Relaxed surfaces of Gd3ZrNO5 (Cmc21)

Miller indices refer to the conventional cell with roughly a = 9.2 Å, b = 11.2 Å, c = 5.7 Å. A slab's termination, or an adsorbate's site, needn't be the most stable one. Unless it was free, the lattice is the bulk crystal's, which may come from another functional.

A (110) slab (12 Gd, 4 N, 20 O and 4 Zr atoms), relaxed in r2SCAN with the first 16 atoms held:
40
Lattice="5.7601 0 0 0.0003 7.2764 0 0 0 29.2813" pbc="T T F"
O 1.275 6.287 12.156
Gd 2.775 4.517 12.294
O 4.155 6.448 12.286
N 1.728 2.46 13.064
Zr 5.673 3.132 13.603
Gd 5.655 6.696 14.043
O 4.789 1.502 14.316
O 3.75 4.233 14.487
O 0.87 4.616 14.794
O 1.909 0.072 14.965
Gd 2.775 2.154 15.239
Zr 2.793 5.718 15.678
N 4.608 6.389 16.218
O 1.274 2.401 16.995
Gd 5.655 4.332 16.987
O 4.154 2.563 17.125
O 1.512 2.777 7.979
O 1.417 6.212 8.17
Gd 2.397 0.834 8.396
Zr 2.298 4.502 8.675
N 4.186 4.623 9.293
O 4.053 0.895 9.83
Gd 5.462 2.769 9.871
O 1.164 0.94 10.145
O 1.329 4.304 10.403
Gd 5.566 6.299 10.356
Gd 2.654 0.783 11.831
O 4.635 3.229 11.899
O 1.753 5.622 17.382
Gd 5.535 0.789 17.451
Gd 2.686 2.551 18.926
O 4.21 4.547 18.877
O 4.043 0.632 19.136
Gd 2.581 6.081 19.41
O 1.174 0.679 19.453
N 1.306 4.226 19.988
Zr 5.178 4.348 20.605
Gd 5.276 0.74 20.885
O 4.295 2.639 21.108
O 4.392 6.073 21.302

A (110) slab (12 Gd, 4 N, 20 O and 4 Zr atoms), relaxed in r2SCAN with the first 20 atoms held:
40
Lattice="5.7601 0 0 0.0003 7.2764 0 0 0 29.896" pbc="T T F"
Gd 2.635 0.81 12.046
O 4.79 3.476 12.164
O 1.275 6.287 12.464
Gd 2.775 4.517 12.601
O 4.155 6.448 12.593
N 1.728 2.46 13.371
Zr 5.673 3.132 13.91
Gd 5.655 6.696 14.35
O 4.789 1.502 14.623
O 3.75 4.233 14.794
O 0.87 4.616 15.102
O 1.909 0.072 15.272
Gd 2.775 2.154 15.546
Zr 2.793 5.718 15.986
N 4.608 6.389 16.525
O 1.274 2.401 17.303
Gd 5.655 4.332 17.294
O 4.154 2.563 17.433
O 1.909 5.374 17.732
Gd 5.515 0.763 17.85
O 1.692 6.222 8.18
O 1.558 2.795 8.273
Gd 2.49 0.862 8.628
Zr 2.406 4.531 8.886
N 4.303 4.62 9.495
Gd 5.563 2.808 10.128
O 4.08 0.952 10.162
O 1.182 0.865 10.355
O 1.428 4.379 10.63
Gd 5.548 6.271 10.712
Gd 2.667 2.578 19.183
O 4.309 4.47 19.267
O 4.062 0.709 19.541
O 1.201 0.621 19.734
Gd 2.684 6.041 19.767
N 1.424 4.229 20.401
Zr 5.287 4.318 21.011
Gd 5.37 0.711 21.267
O 4.439 6.055 21.623
O 4.576 2.628 21.72

A (100) slab (18 Gd, 6 N, 30 O and 6 Zr atoms), relaxed in r2SCAN:
60
Lattice="5.7601 0 0 0 11.3485 0 0 0 28.2658" pbc="T T F"
O 4.796 4.347 7.705
O 1.915 7.006 7.705
Gd 2.622 4.849 8.199
Gd 5.502 6.504 8.199
O 5.077 1.141 8.756
O 2.197 10.212 8.755
Zr 5.603 3.088 9.145
Zr 2.722 8.266 9.144
N 1.88 2.983 9.221
N 4.76 8.37 9.221
Gd 2.91 0.944 9.625
Gd 0.03 10.41 9.625
O 0.694 5.421 9.784
O 3.575 5.93 9.784
O 4.541 2.945 10.864
O 1.661 8.408 10.864
O 1.331 0.145 11.161
O 4.211 11.208 11.161
Gd 2.679 4.443 11.43
Gd 5.558 6.91 11.43
Gd 5.475 1.385 12.306
Gd 2.595 9.968 12.306
O 1.599 2.761 12.666
O 4.196 5.592 12.704
O 1.316 5.761 12.704
O 4.479 8.592 12.667
O 0.708 0.211 14.133
Zr 2.559 1.784 14.133
N 4.405 2.548 14.133
Gd 5.661 4.554 14.133
Gd 2.781 6.799 14.133
N 1.525 8.805 14.134
Zr 5.439 9.569 14.133
O 3.589 11.142 14.133
O 1.598 2.76 15.599
O 4.196 5.592 15.562
O 1.316 5.761 15.562
O 4.478 8.592 15.599
Gd 5.475 1.384 15.96
Gd 2.595 9.969 15.96
Gd 2.678 4.442 16.836
Gd 5.558 6.911 16.836
O 1.33 0.145 17.106
O 4.21 11.208 17.106
O 4.541 2.945 17.402
O 1.661 8.409 17.402
O 0.692 5.421 18.483
O 3.572 5.931 18.483
Gd 2.909 0.943 18.641
Gd 0.029 10.41 18.641
N 1.879 2.983 19.046
N 4.759 8.37 19.046
Zr 5.601 3.088 19.121
Zr 2.721 8.266 19.122
O 5.076 1.141 19.511
O 2.196 10.212 19.512
Gd 2.62 4.849 20.067
Gd 5.5 6.504 20.067
O 4.793 4.346 20.561
O 1.913 7.007 20.561

A (221) slab (24 Gd, 8 N, 40 O and 8 Zr atoms), relaxed in r2SCAN with the first 35 atoms held:
80
Lattice="7.2764 0 0 1.5726 13.535 0 0 0 28.0667" pbc="T T F"
O 1.501 3.32 11.847
O 7.859 12.729 11.841
O 2.563 9.156 12.147
O 4.616 5.137 12.407
Gd 4.518 0.544 12.511
Gd 6.695 3.913 12.535
Gd 8.039 10.534 12.506
Zr 5.717 7.238 12.663
O 7.348 6.111 12.806
Gd 0.81 0.133 12.911
Zr 3.132 3.697 12.918
Gd 2.154 6.992 13.029
Gd 4.332 10.361 13.052
O 6.448 1.713 13.242
N 6.389 9.066 13.157
O 5.373 12.306 13.737
O 2.401 11.54 13.769
O 3.476 2.028 13.941
O 4.233 7.427 14.18
N 2.46 4.959 14.33
O 6.286 4.096 14.865
O 1.501 8.223 14.871
O 0.99 0.524 15.171
O 4.616 10.04 15.43
Gd 6.466 1.901 15.529
Gd 4.517 5.446 15.534
Gd 6.695 8.816 15.558
Zr 5.717 12.141 15.687
O 7.348 11.014 15.83
Gd 0.81 5.035 15.934
Zr 3.132 8.6 15.942
Gd 2.759 1.729 16.075
Gd 2.153 11.894 16.052
N 4.816 0.434 16.181
O 6.448 6.616 16.266
O 3.999 1.764 8.6
O 2.793 11.635 8.778
O 6.28 11.619 8.843
O 8.033 7.901 8.911
O 2.505 4.411 9.257
O 7.186 1.216 9.537
Zr 5.586 2.434 9.528
Gd 6.428 9.265 9.539
Gd 0.84 5.769 9.628
Gd 8.222 12.489 9.555
N 6.275 4.345 9.748
Zr 4.477 12.093 9.675
Gd 2.215 2.176 9.889
Gd 2.61 8.936 10.033
Gd 4.298 5.431 10.177
O 8.132 10.276 10.342
O 5.376 7.457 10.588
O 4.559 10.303 10.604
O 2.498 6.777 10.77
N 2.569 0.012 11.056
O 4.398 2.588 11.201
O 0.88 2.914 16.621
O 3.715 3.731 16.698
O 3.158 6.811 16.836
O 4.211 12.251 17.082
N 2.44 9.847 17.287
O 6.142 9.022 17.812
O 1.518 12.94 17.805
O 0.786 5.336 18.146
O 5.84 2.537 18.34
O 2.61 1.388 18.464
Gd 6.527 6.91 18.521
Gd 4.611 10.57 18.496
Zr 4.252 3.737 18.66
Gd 5.493 0.303 18.755
Gd 0.798 2.948 18.933
N 4.79 5.601 18.939
Gd 2.551 6.338 19.036
Gd 8.267 10.146 19.001
O 6.445 11.645 19.143
Zr 2.973 13.33 19.176
O 1.075 7.981 19.559
O 2.559 4.108 19.72
O 2.935 11.308 19.776
N 7.378 0.923 19.992
